Relaxed structures from a DFT study of these cases:
- MoCl5 adsorbed on a full inhibitor layer of butylamine (bound by BuNH2 → C4H10N* + ½ H2; 5.6 per nm²) on bare TiN(100)
- the reaction MoCl5 → MoCl4* + Cl* at a full inhibitor layer of butylamine (bound by BuNH2 → C4H10N* + ½ H2; 5.6 per nm²) on bare TiN(100)
- the reaction [C4H10N]* + MoCl5 → Cl* + [C4H10N]MoCl4 at a full inhibitor layer of butylamine (bound by BuNH2 → C4H10N* + ½ H2; 5.6 per nm²) on bare TiN(100)
- MoCl5 adsorbed on a full inhibitor layer of butylamine (bound by BuNH2 → C4H10N* + ½ H2; 5.6 per nm²), less one molecule per cell, on bare TiN(100)
- the reaction [C4H10N]* + MoCl5 → Cl* + [C4H10N]MoCl4* at a full inhibitor layer of butylamine (bound by BuNH2 → C4H10N* + ½ H2; 5.6 per nm²), less one molecule per cell, on bare TiN(100)

They can include metastable forms and reference structures, such as a clean host or a free molecule. Learned potentials proposed many of the starting structures, and made any amorphous part.

A slab (C36H90N89Ti80), relaxed in r2SCAN+rVV10 with the first 80 atoms held:
295
Lattice="13.3585 0 0 0 13.3585 0 0 0 27.5" pbc="T T F"
N 0 0 6
N 6.679 0 6
Ti 4.676 0.668 6
Ti 11.355 0.668 6
N 2.672 1.336 6
N 9.351 1.336 6
Ti 0.668 2.004 6
Ti 7.347 2.004 6
N 5.343 2.672 6
N 12.023 2.672 6
Ti 3.34 3.34 6
Ti 10.019 3.34 6
N 1.336 4.008 6
N 8.015 4.008 6
Ti 6.011 4.676 6
Ti 12.691 4.676 6
N 4.008 5.343 6
N 10.687 5.343 6
Ti 2.004 6.011 6
Ti 8.683 6.011 6
N 0 6.679 6
N 6.679 6.679 6
Ti 4.676 7.347 6
Ti 11.355 7.347 6
N 2.672 8.015 6
N 9.351 8.015 6
Ti 0.668 8.683 6
Ti 7.347 8.683 6
N 5.343 9.351 6
N 12.023 9.351 6
Ti 3.34 10.019 6
Ti 10.019 10.019 6
N 1.336 10.687 6
N 8.015 10.687 6
Ti 6.011 11.355 6
Ti 12.691 11.355 6
N 4.008 12.023 6
N 10.687 12.023 6
Ti 2.004 12.691 6
Ti 8.683 12.691 6
Ti 0 0 8.112
Ti 6.679 0 8.112
N 4.676 0.668 8.112
N 11.355 0.668 8.112
Ti 2.672 1.336 8.112
Ti 9.351 1.336 8.112
N 0.668 2.004 8.112
N 7.347 2.004 8.112
Ti 5.343 2.672 8.112
Ti 12.023 2.672 8.112
N 3.34 3.34 8.112
N 10.019 3.34 8.112
Ti 1.336 4.008 8.112
Ti 8.015 4.008 8.112
N 6.011 4.676 8.112
N 12.691 4.676 8.112
Ti 4.008 5.343 8.112
Ti 10.687 5.343 8.112
N 2.004 6.011 8.112
N 8.683 6.011 8.112
Ti 0 6.679 8.112
Ti 6.679 6.679 8.112
N 4.676 7.347 8.112
N 11.355 7.347 8.112
Ti 2.672 8.015 8.112
Ti 9.351 8.015 8.112
N 0.668 8.683 8.112
N 7.347 8.683 8.112
Ti 5.343 9.351 8.112
Ti 12.023 9.351 8.112
N 3.34 10.019 8.112
N 10.019 10.019 8.112
Ti 1.336 10.687 8.112
Ti 8.015 10.687 8.112
N 6.011 11.355 8.112
N 12.691 11.355 8.112
Ti 4.008 12.023 8.112
Ti 10.687 12.023 8.112
N 2.004 12.691 8.112
N 8.683 12.691 8.112
N 13.357 0 10.234
Ti 4.672 0.667 10.232
Ti 11.353 0.676 10.234
N 2.672 1.343 10.25
N 9.349 1.338 10.241
Ti 0.662 2.002 10.23
Ti 7.341 1.996 10.236
N 5.342 2.673 10.238
Ti 3.336 3.338 10.233
Ti 10.007 3.344 10.231
N 1.332 4.007 10.238
Ti 6.017 4.675 10.232
Ti 12.686 4.673 10.24
N 10.685 5.344 10.24
Ti 2.003 6.007 10.233
Ti 8.683 6.013 10.23
N 6.681 6.68 10.238
Ti 4.675 7.333 10.232
Ti 11.346 7.349 10.234
N 2.675 8.013 10.227
Ti 0.662 8.648 10.212
Ti 7.341 8.687 10.243
N 12.024 9.35 10.233
Ti 3.384 10.005 10.221
Ti 10.022 10.018 10.229
N 1.341 10.687 10.247
N 8.017 10.687 10.24
Ti 6.019 11.371 10.23
Ti 12.66 11.365 10.216
N 4.009 12.022 10.233
Ti 2.016 12.727 10.221
Ti 8.691 12.691 10.229
N 6.679 0.002 10.25
N 12.019 2.672 10.257
N 8.012 4.005 10.252
N 4.007 5.339 10.253
N 13.353 6.672 10.258
N 9.349 8.018 10.256
N 5.354 9.351 10.258
N 10.685 12.027 10.255
Ti 9.338 1.339 12.226
Ti 5.338 2.665 12.22
Ti 1.328 4.01 12.225
Ti 10.683 5.34 12.223
Ti 6.679 6.677 12.223
Ti 2.673 8 12.208
Ti 12.034 9.359 12.214
Ti 1.35 10.686 12.223
Ti 8.026 10.692 12.229
Ti 4.005 12.035 12.222
Ti 0.002 13.347 12.216
N 4.66 0.676 12.313
N 0.679 1.998 12.297
N 3.336 3.341 12.334
N 10.007 3.346 12.329
N 6.018 4.671 12.334
N 1.995 6.007 12.331
N 8.687 6.012 12.301
N 4.674 7.333 12.324
N 0.687 8.704 12.308
N 3.338 10.013 12.334
N 10.033 10.025 12.32
N 12.714 11.347 12.326
N 6.019 11.369 12.339
N 1.997 12.682 12.35
N 8.685 12.699 12.294
N 11.351 0.662 12.385
N 7.336 1.986 12.353
N 12.683 4.666 12.355
N 11.349 7.35 12.362
N 7.343 8.683 12.361
Ti 2.661 1.338 12.59
Ti 12.019 2.657 12.58
Ti 8.021 4.021 12.59
Ti 4.01 5.345 12.59
Ti 13.353 6.709 12.574
Ti 9.353 8.02 12.585
Ti 5.332 9.369 12.581
Ti 10.687 12.019 12.582
Ti 6.682 13.341 12.585
N 2.664 1.349 14.521
N 12.193 2.627 14.51
N 8.063 4.082 14.505
N 4.032 5.325 14.516
N 0.068 6.934 14.499
N 9.258 8.046 14.516
N 5.218 9.406 14.517
H 2.05 9.975 14.455
N 10.582 11.846 14.497
N 6.672 13.276 14.512
H 2.003 7.681 14.665
H 10.442 10.892 14.821
H 8.321 7.915 14.886
H 4.302 9.153 14.881
H 1.183 11.475 14.882
H 1.876 0.927 15.007
H 12.117 1.741 15.001
H 4.342 2.488 14.959
H 0.655 3.585 15.027
H 7.195 3.81 14.956
H 12.591 4.604 15.016
H 3.292 4.786 14.959
H 9.928 4.841 15.034
H 5.67 6.498 15.025
H 6.193 12.507 14.968
H 12.589 6.818 15.06
H 10.454 0.442 15.187
H 8.164 1.226 15.173
H 11.142 8.573 15.205
H 12.989 9.603 15.208
C 12.93 3.6 15.287
C 1.196 7.301 15.318
H 7.018 10.148 15.254
C 1.567 10.524 15.272
H 6.54 1.825 15.4
C 7.149 0.905 15.452
C 3.693 1.746 15.453
C 9.096 4.282 15.49
C 5 5.76 15.492
C 10.218 8.119 15.587
C 6.151 9.569 15.603
C 10.468 12.779 15.589
H 4.349 0.899 15.714
H 9.539 3.321 15.809
H 5.65 4.928 15.811
H 1.645 6.419 15.797
H 10.512 7.112 15.944
H 6.561 8.596 15.936
C 0.459 9.708 15.919
H 2.367 10.77 15.977
H 9.51 12.648 16.114
H 12.551 12.892 16.132
H 8.31 6.049 16.429
C 0.889 8.328 16.409
H 2.534 3.236 16.482
H 3.916 7.336 16.483
H 9.468 9.937 16.464
H 5.207 11.262 16.546
C 11.592 12.65 16.614
C 3.142 2.36 16.736
C 8.586 5.028 16.719
C 4.371 6.373 16.742
C 12.796 3.416 16.79
C 9.711 8.915 16.786
C 5.529 10.249 16.82
H 0.061 10.277 16.763
C 7.152 0.434 16.897
H 11.664 11.598 16.915
H 11.732 3.318 17.029
H 7.656 4.547 17.048
H 0.098 7.91 17.045
H 7.695 12.842 16.968
H 13.275 2.475 17.092
H 3.547 5.725 17.07
H 1.774 8.428 17.052
H 8.76 8.476 17.117
H 4.61 9.706 17.086
H 6.121 0.219 17.206
H 2.456 1.64 17.205
H 4.899 3.475 17.265
H 1.08 4.703 17.331
H 12.881 5.499 17.293
H 11.251 1.199 17.546
H 8.815 1.625 17.527
C 0.023 4.57 17.592
H 10.499 5.523 17.577
H 6.208 7.141 17.561
H 11.64 9.362 17.615
H 7.264 2.414 17.723
C 4.225 2.748 17.733
C 11.383 0.156 17.849
C 7.778 1.453 17.838
H 7.381 10.803 17.763
C 9.559 5.052 17.887
C 5.351 6.544 17.894
H 4.838 1.869 17.958
C 10.682 8.959 17.957
C 6.446 10.301 18.034
H 9.813 4.021 18.161
H 5.757 5.564 18.166
H 10.886 7.937 18.3
H 6.725 9.279 18.317
H 10.446 13.22 18.335
H 0.115 0.361 18.384
C 12.531 0.048 18.842
H 3.045 4.2 18.836
H 9.967 10.826 18.79
H 8.708 6.8 18.854
H 4.321 8.18 18.879
C 3.664 3.32 19.028
H 5.536 12.031 18.969
C 13.243 4.367 19.094
C 8.992 5.773 19.103
C 4.713 7.188 19.117
C 10.157 9.798 19.114
C 5.808 11.004 19.223
H 12.658 12.375 19.18
C 7.738 1.023 19.297
H 8.206 0.044 19.431
H 0.4 3.458 19.412
H 12.192 4.267 19.376
H 3.036 2.585 19.538
H 8.095 5.267 19.47
H 3.88 6.584 19.485
H 9.215 9.396 19.495
H 4.897 10.49 19.539
H 12.366 0.673 19.722
H 6.708 0.943 19.655
H 4.458 3.616 19.717
H 0.304 5.204 19.657
H 8.261 1.734 19.94
H 9.712 5.816 19.923
H 5.429 7.303 19.934
H 10.865 9.836 19.943
H 6.484 11.041 20.08

A slab (C36H90N89Ti80), relaxed in r2SCAN+rVV10 with the first 80 atoms held:
295
Lattice="13.3585 0 0 0 13.3585 0 0 0 27.5" pbc="T T F"
N 0 0 6
N 6.679 0 6
Ti 4.676 0.668 6
Ti 11.355 0.668 6
N 2.672 1.336 6
N 9.351 1.336 6
Ti 0.668 2.004 6
Ti 7.347 2.004 6
N 5.343 2.672 6
N 12.023 2.672 6
Ti 3.34 3.34 6
Ti 10.019 3.34 6
N 1.336 4.008 6
N 8.015 4.008 6
Ti 6.011 4.676 6
Ti 12.691 4.676 6
N 4.008 5.343 6
N 10.687 5.343 6
Ti 2.004 6.011 6
Ti 8.683 6.011 6
N 0 6.679 6
N 6.679 6.679 6
Ti 4.676 7.347 6
Ti 11.355 7.347 6
N 2.672 8.015 6
N 9.351 8.015 6
Ti 0.668 8.683 6
Ti 7.347 8.683 6
N 5.343 9.351 6
N 12.023 9.351 6
Ti 3.34 10.019 6
Ti 10.019 10.019 6
N 1.336 10.687 6
N 8.015 10.687 6
Ti 6.011 11.355 6
Ti 12.691 11.355 6
N 4.008 12.023 6
N 10.687 12.023 6
Ti 2.004 12.691 6
Ti 8.683 12.691 6
Ti 0 0 8.112
Ti 6.679 0 8.112
N 4.676 0.668 8.112
N 11.355 0.668 8.112
Ti 2.672 1.336 8.112
Ti 9.351 1.336 8.112
N 0.668 2.004 8.112
N 7.347 2.004 8.112
Ti 5.343 2.672 8.112
Ti 12.023 2.672 8.112
N 3.34 3.34 8.112
N 10.019 3.34 8.112
Ti 1.336 4.008 8.112
Ti 8.015 4.008 8.112
N 6.011 4.676 8.112
N 12.691 4.676 8.112
Ti 4.008 5.343 8.112
Ti 10.687 5.343 8.112
N 2.004 6.011 8.112
N 8.683 6.011 8.112
Ti 0 6.679 8.112
Ti 6.679 6.679 8.112
N 4.676 7.347 8.112
N 11.355 7.347 8.112
Ti 2.672 8.015 8.112
Ti 9.351 8.015 8.112
N 0.668 8.683 8.112
N 7.347 8.683 8.112
Ti 5.343 9.351 8.112
Ti 12.023 9.351 8.112
N 3.34 10.019 8.112
N 10.019 10.019 8.112
Ti 1.336 10.687 8.112
Ti 8.015 10.687 8.112
N 6.011 11.355 8.112
N 12.691 11.355 8.112
Ti 4.008 12.023 8.112
Ti 10.687 12.023 8.112
N 2.004 12.691 8.112
N 8.683 12.691 8.112
N 0 0.001 10.234
Ti 4.682 0.664 10.236
Ti 11.357 0.678 10.233
N 9.35 1.337 10.237
Ti 0.66 2.007 10.231
Ti 7.346 2.004 10.233
N 5.343 2.671 10.238
Ti 3.337 3.329 10.236
Ti 10.016 3.339 10.231
N 1.335 4.007 10.237
Ti 6.008 4.675 10.232
Ti 12.69 4.683 10.233
N 10.685 5.344 10.238
Ti 2.013 6.007 10.229
Ti 8.682 6.011 10.232
N 6.678 6.678 10.236
Ti 4.672 7.34 10.231
Ti 11.345 7.351 10.233
N 2.671 8.015 10.232
Ti 0.654 8.643 10.216
Ti 7.339 8.685 10.234
N 12.022 9.352 10.235
Ti 3.377 10.005 10.215
Ti 10.016 10.011 10.233
N 1.335 10.688 10.248
N 8.014 10.687 10.24
Ti 6.012 11.364 10.235
Ti 12.651 11.37 10.216
N 4.006 12.023 10.236
Ti 2.017 12.734 10.222
Ti 8.689 12.69 10.235
N 6.682 0 10.256
N 2.675 1.342 10.256
N 12.022 2.676 10.252
N 8.014 4.008 10.252
N 4.007 5.339 10.252
N 13.355 6.672 10.254
N 9.347 8.015 10.255
N 5.348 9.351 10.256
N 10.68 12.024 10.258
Ti 0 0.005 12.219
Ti 9.351 1.336 12.223
Ti 5.341 2.67 12.224
Ti 1.335 4.004 12.222
Ti 10.683 5.342 12.223
Ti 6.674 6.677 12.22
Ti 2.667 8.01 12.216
Ti 12.024 9.349 12.222
Ti 1.334 10.687 12.208
Ti 8.014 10.685 12.226
Ti 4.003 12.021 12.224
N 4.681 0.665 12.323
N 11.356 0.676 12.34
N 0.672 2.005 12.312
N 7.346 2.005 12.339
N 3.336 3.337 12.346
N 10.021 3.341 12.314
N 6.008 4.675 12.318
N 12.688 4.676 12.341
N 2.007 6.007 12.311
N 8.678 6.009 12.337
N 4.671 7.343 12.333
N 11.351 7.348 12.323
N 0.673 8.695 12.342
N 7.344 8.681 12.321
N 3.318 10.019 12.336
N 10.018 10.019 12.342
N 6.008 11.353 12.345
N 12.711 11.352 12.33
N 8.689 12.69 12.328
N 1.994 12.683 12.365
Ti 6.686 0.006 12.593
Ti 2.672 1.331 12.598
Ti 12.021 2.68 12.586
Ti 8.014 4.014 12.584
Ti 4.006 5.348 12.59
Ti -0.001 6.691 12.567
Ti 9.347 8.02 12.585
Ti 5.335 9.358 12.576
Ti 10.699 12.02 12.57
N 6.778 0.002 14.519
N 2.74 1.302 14.531
N 12.109 2.702 14.509
N 8.067 4.001 14.506
N 4.037 5.349 14.515
N 0.085 6.75 14.493
N 9.346 8.013 14.511
N 5.316 9.337 14.503
N 10.859 12.009 14.5
H 1.778 7.933 14.73
H 0.3 4.051 14.825
H 12.53 13.217 14.753
H 8.489 1.12 14.909
H 4.387 2.501 14.944
H 9.673 5.244 14.948
H 4.599 8.762 14.938
H 2.069 0.701 15.004
H 11.47 2.104 15.027
H 7.385 3.408 14.971
H 3.306 4.818 14.981
H 12.723 6.289 15.04
H 5.691 6.523 14.967
H 8.584 7.513 14.962
H 11.007 9.16 14.997
H 6.906 10.569 15.019
H 10.212 11.445 15.044
H 6.055 12.843 15.013
C 1.086 7.335 15.348
C 11.965 12.45 15.311
C 7.819 0.415 15.429
C 13.102 3.28 15.384
C 9.05 4.484 15.447
C 3.745 1.768 15.459
C 5.027 5.798 15.464
C 10.315 8.454 15.482
C 6.228 9.845 15.496
H 12.684 11.63 15.511
H 0.493 2.534 15.687
H 9.743 3.682 15.747
H 8.462 12.925 15.723
H 4.416 0.951 15.769
H 5.681 4.971 15.784
H 1.718 6.565 15.816
H 10.948 7.619 15.83
H 6.876 9.046 15.892
H 13.334 9.069 15.963
H 11.868 4.77 16.32
H 4.964 11.393 16.306
H 10.844 0.535 16.433
H 6.729 1.989 16.413
H 2.581 3.302 16.421
H 7.845 5.983 16.411
H 3.88 7.361 16.401
C 0.51 8.235 16.435
H 9.152 10.03 16.379
C 12.504 3.932 16.627
C 11.531 13.064 16.638
C 7.281 1.083 16.69
C 3.165 2.422 16.711
C 8.428 5.1 16.697
C 4.415 6.453 16.701
C 9.685 9.125 16.698
C 5.52 10.517 16.669
H 2.322 9.319 16.845
H 13.244 0.962 16.955
H 13.115 7.665 16.994
H 6.539 0.415 17.146
H 11.831 3.211 17.111
H 7.703 4.386 17.11
H 0.907 5.059 17.128
H 3.65 5.778 17.108
H 8.914 8.456 17.105
H 4.762 9.825 17.06
H 2.45 1.725 17.172
H 10.944 12.322 17.195
H 9.081 2.106 17.28
H 4.929 3.512 17.281
H 10.173 6.166 17.352
H 6.197 7.445 17.38
C 1.562 8.758 17.403
H 11.484 10.088 17.371
H 7.245 11.578 17.395
C 12.688 0.19 17.5
C 0.187 4.402 17.633
C 8.352 1.414 17.721
C 4.22 2.81 17.739
H 0.035 12.726 17.663
C 9.443 5.464 17.771
C 5.428 6.777 17.789
C 10.688 9.462 17.791
C 6.465 10.916 17.793
H 2.081 7.907 17.856
H 8.909 0.502 17.966
H 4.805 1.924 18.006
H 0.761 3.537 17.982
H 10.01 4.568 18.044
H 5.949 5.858 18.077
H 11.18 8.54 18.124
H 0.481 10.513 18.078
H 6.988 10.022 18.153
H 12.377 6.007 18.513
C 0.978 9.637 18.5
H 5.224 12.493 18.622
H 11.519 1.563 18.706
H 9.559 11.088 18.684
C 12.225 0.74 18.843
H 7.213 2.928 18.785
H 3.054 4.324 18.773
C 12.945 5.128 18.829
H 8.262 6.979 18.788
H 4.315 8.36 18.777
C 7.776 2.015 18.997
C 3.632 3.426 19.001
C 8.816 6.066 19.021
C 4.805 7.415 19.023
C 10.055 10.162 18.986
C 5.752 11.594 18.954
H 0.235 9.088 19.085
H 1.75 9.991 19.187
H 13.06 1.112 19.439
H 12.261 4.477 19.379
H 5.01 10.925 19.398
H 11.715 13.326 19.425
H 7.091 1.315 19.482
H 2.961 2.724 19.502
H 8.114 5.367 19.483
H 0.361 5.462 19.524
H 4.05 6.758 19.464
H 9.3 9.526 19.456
H 8.561 2.267 19.714
H 4.413 3.705 19.712
H 10.8 10.413 19.744
H 6.449 11.888 19.741
H 9.575 6.317 19.765
H 5.556 7.62 19.789

A slab (C36Cl5H90MoN89Ti80, net moment 0.9 μB), relaxed in r2SCAN+rVV10 with the first 80 atoms held:
301
Lattice="13.3585 0 0 0 13.3585 0 0 0 30" pbc="T T F"
N 0 0 6
N 6.679 0 6
Ti 4.676 0.668 6
Ti 11.355 0.668 6
N 2.672 1.336 6
N 9.351 1.336 6
Ti 0.668 2.004 6
Ti 7.347 2.004 6
N 5.343 2.672 6
N 12.023 2.672 6
Ti 3.34 3.34 6
Ti 10.019 3.34 6
N 1.336 4.008 6
N 8.015 4.008 6
Ti 6.011 4.676 6
Ti 12.691 4.676 6
N 4.008 5.343 6
N 10.687 5.343 6
Ti 2.004 6.011 6
Ti 8.683 6.011 6
N 0 6.679 6
N 6.679 6.679 6
Ti 4.676 7.347 6
Ti 11.355 7.347 6
N 2.672 8.015 6
N 9.351 8.015 6
Ti 0.668 8.683 6
Ti 7.347 8.683 6
N 5.343 9.351 6
N 12.023 9.351 6
Ti 3.34 10.019 6
Ti 10.019 10.019 6
N 1.336 10.687 6
N 8.015 10.687 6
Ti 6.011 11.355 6
Ti 12.691 11.355 6
N 4.008 12.023 6
N 10.687 12.023 6
Ti 2.004 12.691 6
Ti 8.683 12.691 6
Ti 0 0 8.112
Ti 6.679 0 8.112
N 4.676 0.668 8.112
N 11.355 0.668 8.112
Ti 2.672 1.336 8.112
Ti 9.351 1.336 8.112
N 0.668 2.004 8.112
N 7.347 2.004 8.112
Ti 5.343 2.672 8.112
Ti 12.023 2.672 8.112
N 3.34 3.34 8.112
N 10.019 3.34 8.112
Ti 1.336 4.008 8.112
Ti 8.015 4.008 8.112
N 6.011 4.676 8.112
N 12.691 4.676 8.112
Ti 4.008 5.343 8.112
Ti 10.687 5.343 8.112
N 2.004 6.011 8.112
N 8.683 6.011 8.112
Ti 0 6.679 8.112
Ti 6.679 6.679 8.112
N 4.676 7.347 8.112
N 11.355 7.347 8.112
Ti 2.672 8.015 8.112
Ti 9.351 8.015 8.112
N 0.668 8.683 8.112
N 7.347 8.683 8.112
Ti 5.343 9.351 8.112
Ti 12.023 9.351 8.112
N 3.34 10.019 8.112
N 10.019 10.019 8.112
Ti 1.336 10.687 8.112
Ti 8.015 10.687 8.112
N 6.011 11.355 8.112
N 12.691 11.355 8.112
Ti 4.008 12.023 8.112
Ti 10.687 12.023 8.112
N 2.004 12.691 8.112
N 8.683 12.691 8.112
Ti 11.373 0.678 10.226
N 9.347 1.338 10.233
Ti 0.652 1.985 10.238
Ti 7.317 2.015 10.227
N 12.019 2.679 10.24
Ti 3.359 3.333 10.245
Ti 10.012 3.346 10.214
N 1.34 4.003 10.239
N 8.009 4.009 10.232
Ti 6 4.663 10.231
Ti 12.689 4.677 10.225
N 4.006 5.345 10.248
N 10.685 5.345 10.227
Ti 2.006 6.012 10.226
Ti 8.681 6.009 10.218
N 6.678 6.674 10.228
N 13.357 6.675 10.246
Ti 11.348 7.343 10.223
Ti 4.678 7.353 10.218
N 2.676 8.021 10.234
N 9.353 8.008 10.235
Ti 0.666 8.665 10.218
Ti 7.359 8.681 10.219
N 5.351 9.35 10.241
N 12.028 9.354 10.235
Ti 3.361 10.037 10.232
Ti 10.026 10.004 10.218
N 8.016 10.686 10.233
Ti 6.002 11.351 10.238
Ti 12.677 11.383 10.233
N 10.683 12.023 10.248
Ti 8.685 12.689 10.218
Ti 4.688 0.657 10.257
N 2.671 1.339 10.279
N 5.338 2.666 10.257
N 1.338 10.694 10.282
N 4.006 12.03 10.274
N 0.004 13.356 10.266
N 6.684 13.354 10.251
Ti 2.007 12.708 10.388
Ti 9.361 1.361 12.202
Ti 1.336 4.03 12.213
Ti 10.674 5.348 12.204
Ti 6.694 6.675 12.205
Ti 2.674 8.013 12.214
Ti 12.015 9.338 12.216
Ti 8.024 10.652 12.212
N 4.694 0.661 12.311
N 11.322 0.708 12.311
N 0.646 2.027 12.286
N 7.37 2.007 12.278
N 3.328 3.365 12.32
N 10.004 3.358 12.284
N 6.006 4.695 12.329
N 12.682 4.675 12.329
N 1.998 6.018 12.348
N 8.684 6.001 12.289
N 4.692 7.366 12.287
N 0.671 8.668 12.28
N 7.379 8.666 12.306
N 3.351 10.004 12.309
N 10.019 9.975 12.273
N 6.044 11.314 12.323
N 12.654 11.334 12.338
N 8.695 12.689 12.306
Ti 13.287 0.006 12.381
Ti 5.347 2.672 12.375
N 11.338 7.343 12.355
Ti 1.334 10.656 12.412
Ti 4.069 12.013 12.39
N 2.001 12.701 12.429
Ti 2.65 1.363 12.55
Ti 12.011 2.73 12.602
Ti 8.028 4.015 12.592
Ti 4.012 5.371 12.607
Ti 0.001 6.703 12.602
Ti 9.356 8.007 12.625
Ti 5.356 9.305 12.614
Ti 10.656 11.987 12.583
Ti 6.773 13.35 12.642
H 1.169 1.692 14.449
N 10.376 11.801 14.449
N 7.027 0.009 14.51
N 11.968 2.856 14.501
N 8.076 3.979 14.467
N 3.971 5.59 14.499
N 13.301 6.787 14.508
N 9.179 7.919 14.533
N 5.424 9.087 14.504
N 2.172 1.576 14.589
Mo 1.978 12.779 14.605
Cl 5.378 2.506 14.704
H 9.427 12.028 14.721
H 7.209 3.537 14.791
H 8.196 7.824 14.785
Cl 1.361 10.364 14.799
Cl 4.249 12.121 14.815
Cl 13.017 13.331 14.803
H 6.077 0.14 14.863
H 11.544 2.027 14.913
H 3.035 5.533 14.889
H 12.39 6.576 14.906
H 4.879 8.329 14.907
H 6.424 10.798 15.134
H 3.336 3.242 15.169
H 9.789 4.85 15.211
H 5.769 6.385 15.225
H 1.763 7.558 15.163
H 8.909 0.538 15.261
H 13.277 4.29 15.257
H 12.117 11.033 15.293
H 1.609 3.414 15.365
C 2.451 2.721 15.511
C 12.342 3.793 15.537
C 8.996 4.175 15.548
H 10.987 8.211 15.517
C 6.193 9.794 15.512
C 7.949 0.133 15.616
H 11.611 4.613 15.624
C 4.953 5.72 15.557
C 0.907 6.998 15.564
C 11.063 11.157 15.55
C 10.007 7.761 15.71
H 7.165 9.307 15.674
H 10.658 10.152 15.699
H 9.498 3.228 15.814
H 5.426 4.75 15.754
H 1.31 6.033 15.924
H 10.203 6.696 15.924
H 8.171 12.492 16.03
H 13.263 8.688 16.432
H 7.347 2.018 16.471
H 7.97 5.755 16.578
H 11.01 13.024 16.592
H 3.921 7.243 16.687
H 9.132 9.433 16.737
H 4.433 10.19 16.685
C 7.449 0.978 16.784
H 13.167 2.291 16.832
C 8.332 4.745 16.796
C 4.337 6.241 16.846
C 0.331 7.736 16.766
C 10.932 11.961 16.845
C 12.475 3.136 16.902
C 5.477 9.905 16.855
H 4.125 0.987 16.985
C 2.555 2.459 17.01
H 7.441 4.148 17.024
C 9.383 8.389 16.954
Cl 1.986 12.605 17.018
H 6.44 0.649 17.058
H 3.484 5.596 17.098
H 11.501 2.71 17.183
H 12.862 7.139 17.173
H 8.427 7.89 17.165
H 1.745 1.802 17.33
H 4.679 2.613 17.349
H 5.466 8.921 17.339
H 9.926 11.82 17.259
H 6.12 11.896 17.275
H 2.181 8.586 17.438
H 12.967 11.623 17.428
C 3.87 1.897 17.534
H 2.384 3.427 17.502
H 9.357 1.275 17.741
H 0.542 4.532 17.699
H 10.171 5.307 17.741
H 6.175 6.871 17.77
C 6.135 10.922 17.776
C 1.366 7.983 17.855
H 11.253 8.757 17.928
H 7.192 10.661 17.92
C 11.978 11.632 17.897
C 8.364 0.885 17.999
C 12.934 4.101 17.986
C 9.26 4.759 18.002
H 12.237 4.944 18.045
C 5.301 6.258 18.022
H 9.581 3.734 18.22
H 5.683 5.245 18.186
H 1.806 7.026 18.154
C 10.277 8.337 18.184
H 11.807 10.628 18.294
H 8.515 13.192 18.264
H 10.464 7.296 18.468
H 12.211 0.281 18.663
H 0.444 9.688 18.818
H 7.529 2.654 18.939
C 3.766 1.594 19.022
H 4.389 11.328 18.982
C 11.979 12.639 19.039
H 8.301 6.395 19.057
C 0.796 8.689 19.077
H 9.551 10.154 19.113
C 5.434 11.037 19.121
H 2.964 0.876 19.208
C 7.803 1.63 19.202
C 8.632 5.372 19.246
H 4.271 7.792 19.162
H 0.406 2.609 19.32
C 13.05 3.435 19.349
C 4.659 6.78 19.301
H 4.691 1.169 19.414
C 9.683 9.097 19.361
H 13.314 8.13 19.5
H 11.005 12.684 19.535
H 6.901 1.139 19.572
H 3.548 2.502 19.594
H 7.757 4.802 19.569
H 3.822 6.145 19.602
H 8.703 8.699 19.637
H 12.086 3.026 19.664
H 5.452 10.084 19.657
H 5.909 11.786 19.759
H 12.73 12.389 19.791
H 1.552 8.797 19.858
H 8.522 1.674 20.023
H 0.022 4.139 20.115
H 9.337 5.397 20.079
H 5.374 6.803 20.126
H 10.327 9.042 20.241
